Relaxed structures: Pnma Sr2Ge(100) on Pnnm FeAs2(010)

2 cells of Sr2Ge(100) on 7 of FeAs2(010), with [010] along [100]; the film is strained by +4.7% and +2.0% in the plane and −2.4% along its normal. The learned potential PET-MAD placed the film on the substrate, for up to three pairs of terminations. DFT then relaxed up to 6 Å on each side of the interface, with the rest of the substrate held and the rest of the film rigid, and the same atoms of each slab alone.

The interface (112 As, 56 Fe, 24 Ge and 48 Sr atoms), relaxed in r2SCAN+rVV10:
240
Lattice="0 5.2411 0 -20.0449 0 0 0 0 60.48" pbc="T T F"
As -20.042 4.291 6.907
As -17.178 4.291 6.907
As -14.315 4.291 6.907
As -11.451 4.291 6.907
As -8.588 4.291 6.907
As -5.724 4.291 6.907
As -2.861 4.291 6.907
Fe -18.614 2.688 7.866
Fe -15.75 2.688 7.866
Fe -12.887 2.688 7.866
Fe -10.023 2.688 7.866
Fe -7.16 2.688 7.866
Fe -4.296 2.688 7.866
Fe -1.433 2.688 7.866
As -20.04 0.962 8.55
As -17.177 0.962 8.55
As -14.313 0.962 8.55
As -11.449 0.962 8.55
As -8.586 0.962 8.55
As -5.722 0.962 8.55
As -2.859 0.962 8.55
As -18.612 3.563 9.938
As -15.748 3.563 9.938
As -12.884 3.563 9.938
As -10.021 3.563 9.938
As -7.157 3.563 9.938
As -4.294 3.563 9.938
As -1.43 3.563 9.938
Fe -20.042 0.005 10.726
Fe -17.179 0.005 10.726
Fe -14.315 0.005 10.726
Fe -11.451 0.005 10.726
Fe -8.588 0.005 10.726
Fe -5.724 0.005 10.726
Fe -2.861 0.005 10.726
As -18.611 1.667 11.543
As -15.748 1.667 11.543
As -12.884 1.667 11.543
As -10.021 1.667 11.543
As -7.157 1.667 11.543
As -4.293 1.667 11.543
As -1.43 1.667 11.543
As -17.181 4.306 12.863
As -14.318 4.306 12.863
As -11.454 4.306 12.863
As -8.591 4.306 12.863
As -5.727 4.306 12.863
As -2.864 4.306 12.863
As 0 4.306 12.863
Fe -18.613 2.621 13.681
Fe -15.75 2.621 13.681
Fe -12.886 2.621 13.681
Fe -10.022 2.621 13.681
Fe -7.159 2.621 13.681
Fe -4.295 2.621 13.681
Fe -1.432 2.621 13.681
As -17.181 0.936 14.499
As -14.318 0.936 14.499
As -11.454 0.936 14.499
As -8.591 0.936 14.499
As -5.727 0.936 14.499
As -2.864 0.936 14.499
As 0 0.936 14.499
As -18.613 3.556 15.839
As -15.75 3.556 15.839
As -12.886 3.556 15.839
As -10.022 3.556 15.839
As -7.159 3.556 15.839
As -4.295 3.556 15.839
As -1.432 3.556 15.839
Fe -17.181 0 16.657
Fe -14.318 0 16.657
Fe -11.454 0 16.657
Fe -8.591 0 16.657
Fe -5.727 0 16.657
Fe -2.864 0 16.657
Fe 0 0 16.657
As -18.613 1.685 17.475
As -15.75 1.685 17.475
As -12.886 1.685 17.475
As -10.022 1.685 17.475
As -7.159 1.685 17.475
As -4.295 1.685 17.475
As -1.432 1.685 17.475
As -17.181 4.306 18.815
As -14.318 4.306 18.815
As -11.454 4.306 18.815
As -8.591 4.306 18.815
As -5.727 4.306 18.815
As -2.864 4.306 18.815
As 0 4.306 18.815
Fe -18.613 2.621 19.633
Fe -15.75 2.621 19.633
Fe -12.886 2.621 19.633
Fe -10.022 2.621 19.633
Fe -7.159 2.621 19.633
Fe -4.295 2.621 19.633
Fe -1.432 2.621 19.633
As -17.181 0.936 20.451
As -14.318 0.936 20.451
As -11.454 0.936 20.451
As -8.591 0.936 20.451
As -5.727 0.936 20.451
As -2.864 0.936 20.451
As 0 0.936 20.451
As -18.613 3.556 21.791
As -15.75 3.556 21.791
As -12.886 3.556 21.791
As -10.022 3.556 21.791
As -7.159 3.556 21.791
As -4.295 3.556 21.791
As -1.432 3.556 21.791
Fe -17.181 0 22.609
Fe -14.318 0 22.609
Fe -11.454 0 22.609
Fe -8.591 0 22.609
Fe -5.727 0 22.609
Fe -2.864 0 22.609
Fe 0 0 22.609
As -18.613 1.685 23.427
As -15.75 1.685 23.427
As -12.886 1.685 23.427
As -10.022 1.685 23.427
As -7.159 1.685 23.427
As -4.295 1.685 23.427
As -1.432 1.685 23.427
As -8.591 4.282 24.741
As -17.177 4.286 24.755
As -14.313 4.288 24.76
As -11.467 4.287 24.75
As -5.725 4.292 24.765
As -2.865 4.3 24.782
As 0.001 4.283 24.756
Fe -18.606 2.607 25.615
Fe -15.744 2.616 25.589
Fe -12.891 2.608 25.585
Fe -10.031 2.619 25.573
Fe -7.157 2.609 25.614
Fe -4.295 2.623 25.609
Fe -1.438 2.62 25.605
As -8.608 0.937 26.325
As -0.006 0.937 26.35
As -17.159 0.929 26.363
As -14.31 0.927 26.379
As -11.469 0.928 26.361
As -5.717 0.938 26.381
As -2.867 0.941 26.418
As -18.591 3.624 27.741
As -10.053 3.584 27.702
As -7.175 3.631 27.739
As -12.888 3.512 27.773
As -15.721 3.567 27.758
As -4.314 3.57 27.804
As -1.427 3.575 27.781
Fe -17.169 0.025 28.433
Fe -11.497 0.015 28.429
Fe -8.601 0.045 28.383
Fe -20.024 0.053 28.417
Fe -14.26 0.03 28.46
Fe -5.774 0.046 28.46
Fe -2.86 0.043 28.523
As -15.679 1.575 29.45
As -10.108 1.57 29.376
As -12.881 1.63 29.463
As -4.315 1.568 29.529
As -1.415 1.566 29.51
As -18.506 1.448 29.642
As -7.235 1.433 29.692
Sr -9.109 4.01 30.803
Sr -0.026 3.951 30.834
Sr -5.374 3.967 31.089
Sr -16.105 4.087 31.133
Ge -18.226 1.472 32.236
Ge -7.702 1.404 32.299
Sr -11.459 1.502 32.337
Ge -13.193 4.149 32.402
Ge -2.829 4.115 32.661
Sr -1.351 1.471 32.931
Sr -15.058 1.492 33.862
Sr -4.915 1.432 34.01
Sr -18.711 4.087 34.413
Sr -8.462 4.059 34.417
Sr -12.456 4.106 35.398
Sr -2.496 4.094 35.653
Ge -10.662 1.473 36.239
Ge -0.639 1.473 36.239
Ge -15.67 4.093 36.199
Ge -5.648 4.093 36.199
Sr -17.479 1.468 36.982
Sr -7.456 1.468 36.982
Sr -13.436 1.479 38.071
Sr -3.414 1.479 38.071
Sr -19.956 4.086 38.33
Sr -9.933 4.086 38.33
Sr -15.915 4.098 39.416
Sr -5.893 4.098 39.416
Ge -17.715 1.47 40.195
Ge -7.692 1.47 40.195
Ge -12.705 4.096 40.159
Ge -2.683 4.096 40.159
Sr -10.901 1.48 40.939
Sr -0.878 1.48 40.939
Sr -14.943 1.467 42.026
Sr -4.92 1.467 42.026
Sr -18.448 4.097 42.285
Sr -8.426 4.097 42.285
Sr -12.464 4.088 43.375
Sr -2.441 4.088 43.375
Ge -15.67 4.093 44.114
Ge -5.648 4.093 44.114
Ge -10.662 1.473 44.155
Ge -0.639 1.473 44.155
Sr -17.479 1.468 44.897
Sr -7.456 1.468 44.897
Sr -13.436 1.479 45.986
Sr -3.414 1.479 45.986
Sr -19.956 4.086 46.246
Sr -9.933 4.086 46.246
Sr -15.915 4.098 47.331
Sr -5.893 4.098 47.331
Ge -17.715 1.47 48.111
Ge -7.692 1.47 48.111
Ge -12.705 4.096 48.074
Ge -2.683 4.096 48.074
Sr -10.907 1.471 48.786
Sr -0.885 1.471 48.786
Sr -14.929 1.475 49.953
Sr -4.906 1.475 49.953
Sr -18.452 4.088 50.248
Sr -8.429 4.088 50.248
Sr -12.226 4.097 51.268
Sr -2.204 4.097 51.268
Ge -10.668 1.478 51.95
Ge -0.646 1.478 51.95
Ge -15.539 4.096 52.303
Ge -5.516 4.096 52.303
Sr -17.735 1.471 52.969
Sr -7.713 1.471 52.969
Sr -13.664 1.473 53.559
Sr -3.642 1.473 53.559

The strained slab of Pnma Sr2Ge(100) alone (24 Ge and 48 Sr atoms), relaxed in r2SCAN+rVV10:
72
Lattice="0 5.2411 0 -20.0449 0 0 0 0 35.84" pbc="T T F"
Sr -19.649 4.079 6.498
Sr -9.628 4.077 6.499
Sr -15.603 4.078 7.056
Sr -5.583 4.074 7.06
Ge -17.808 1.46 7.793
Ge -7.788 1.455 7.796
Ge -12.639 4.077 8.139
Ge -2.617 4.08 8.138
Sr -11.094 1.456 8.782
Sr -1.07 1.458 8.781
Sr -14.922 1.459 9.79
Sr -4.899 1.451 9.79
Sr -18.425 4.074 10.115
Sr -8.404 4.071 10.115
Sr -12.439 4.08 11.277
Sr -2.418 4.079 11.275
Ge -10.634 1.458 12.007
Ge -0.611 1.458 12.007
Ge -15.642 4.079 11.967
Ge -5.62 4.079 11.967
Sr -17.451 1.453 12.75
Sr -7.428 1.453 12.75
Sr -13.408 1.464 13.839
Sr -3.386 1.464 13.839
Sr -19.928 4.071 14.098
Sr -9.905 4.071 14.098
Sr -15.887 4.083 15.184
Sr -5.865 4.083 15.184
Ge -12.677 4.081 15.927
Ge -2.655 4.081 15.927
Ge -17.687 1.455 15.963
Ge -7.664 1.455 15.963
Sr -10.873 1.464 16.707
Sr -0.851 1.464 16.707
Sr -14.915 1.452 17.794
Sr -4.892 1.452 17.794
Sr -18.42 4.082 18.053
Sr -8.398 4.082 18.053
Sr -12.436 4.073 19.143
Sr -2.413 4.073 19.143
Ge -10.634 1.458 19.923
Ge -0.611 1.458 19.923
Ge -15.642 4.079 19.883
Ge -5.62 4.079 19.883
Sr -17.451 1.453 20.665
Sr -7.428 1.453 20.665
Sr -13.408 1.464 21.754
Sr -3.386 1.464 21.754
Sr -19.928 4.071 22.014
Sr -9.905 4.071 22.014
Sr -15.887 4.083 23.1
Sr -5.865 4.083 23.1
Ge -12.677 4.081 23.843
Ge -2.655 4.081 23.843
Ge -17.687 1.455 23.879
Ge -7.664 1.455 23.879
Sr -10.879 1.456 24.554
Sr -0.857 1.456 24.554
Sr -14.901 1.46 25.721
Sr -4.878 1.46 25.721
Sr -18.424 4.073 26.016
Sr -8.401 4.073 26.016
Sr -12.198 4.082 27.036
Sr -2.176 4.082 27.036
Ge -10.64 1.463 27.719
Ge -0.618 1.463 27.719
Ge -15.511 4.081 28.071
Ge -5.488 4.081 28.071
Sr -17.707 1.456 28.737
Sr -7.685 1.456 28.737
Sr -13.636 1.458 29.327
Sr -3.614 1.458 29.327
